Relaxed surfaces of YCuO2 (P63/mmc)

Miller indices refer to the conventional cell with roughly a = 3.5 Å, c = 11.4 Å. A slab's termination, or an adsorbate's site, needn't be the most stable one. Unless it was free, the lattice is the bulk crystal's, which may come from another functional.

A (10-10) slab (8 Cu, 16 O and 8 Y atoms), relaxed in r2SCAN:
32
Lattice="3.533 0 0 0 11.3298 0 0 0 26.5187" pbc="T T F"
O 0 6.696 7.767
Cu 0 8.497 7.785
O 0 10.298 7.767
Y 1.766 5.878 8.711
Y 1.766 11.116 8.711
O 0 1.03 9.66
Cu 0 2.832 9.722
O 0 4.635 9.66
O 1.766 6.683 10.759
Cu 1.766 8.497 10.765
O 1.766 10.312 10.759
Y 0 0.089 11.728
Y 0 5.576 11.728
O 1.766 1.031 12.79
Cu 1.766 2.832 12.805
O 1.766 4.634 12.79
O 0 6.695 13.729
Cu 0 8.497 13.713
O 0 10.299 13.729
Y 1.766 5.753 14.79
Y 1.766 11.241 14.79
O 0 1.018 15.76
Cu 0 2.832 15.754
O 0 4.647 15.76
Cu 1.766 8.497 16.797
O 1.766 6.695 16.859
O 1.766 10.3 16.859
Y 0 0.213 17.808
Y 0 5.451 17.808
Cu 1.766 2.832 18.734
O 1.766 1.032 18.752
O 1.766 4.633 18.752

A (21-30) slab (18 Cu, 36 O and 18 Y atoms), relaxed in r2SCAN:
72
Lattice="9.3474 0 0 0 11.3298 0 0 0 25.3225" pbc="T T F"
O 0.735 6.696 7.708
Cu 0.736 8.497 7.732
O 0.735 10.299 7.708
Y 2.606 5.735 8.262
Y 2.606 11.26 8.262
O 4.414 1.049 8.459
Cu 4.381 2.832 8.499
O 4.414 4.616 8.459
O 6.715 6.716 8.95
Cu 6.736 8.497 8.997
O 6.715 10.279 8.95
Y 8.686 5.954 9.242
Y 8.686 11.04 9.242
O 1.285 1.022 9.582
Cu 1.341 2.832 9.616
O 1.285 4.643 9.582
O 3.309 6.687 10.045
O 3.309 10.307 10.045
Cu 3.28 8.497 10.083
Y 5.391 0.112 10.216
Y 5.391 5.553 10.216
O 7.445 1.031 10.685
Cu 7.47 2.832 10.737
O 7.445 4.634 10.685
O 0.059 6.696 11.178
Cu 0.075 8.497 11.194
O 0.059 10.299 11.178
Y 1.998 0.128 11.603
Y 1.998 5.537 11.603
O 4.036 1.031 11.91
Cu 4.036 2.832 11.926
O 4.036 4.634 11.91
O 6.036 6.686 12.19
Cu 6.044 8.497 12.159
O 6.036 10.309 12.19
Y 8.012 0 12.661
Y 8.012 5.665 12.661
O 0.641 1.021 13.132
O 0.641 4.644 13.132
Cu 0.633 2.832 13.164
O 2.641 6.695 13.412
Cu 2.641 8.497 13.397
O 2.641 10.299 13.412
Y 4.678 5.793 13.72
Y 4.678 11.202 13.72
O 6.618 1.031 14.144
Cu 6.602 2.832 14.129
O 6.618 4.634 14.144
O 8.58 6.696 14.637
Cu 8.554 8.497 14.586
O 8.58 10.299 14.637
Y 1.286 5.777 15.106
Y 1.286 11.217 15.106
Cu 3.397 2.832 15.24
O 3.368 1.023 15.277
O 3.368 4.642 15.277
O 5.392 6.687 15.74
Cu 5.335 8.497 15.706
O 5.392 10.307 15.74
Y 7.338 0.289 16.08
Y 7.338 5.375 16.08
Cu 9.288 2.832 16.325
O 9.309 1.051 16.372
O 9.309 4.614 16.372
Cu 2.296 8.497 16.824
O 2.263 6.714 16.863
O 2.263 10.281 16.863
Y 4.07 0.07 17.061
Y 4.07 5.595 17.061
O 5.941 1.031 17.615
Cu 5.94 2.832 17.59
O 5.941 4.634 17.615
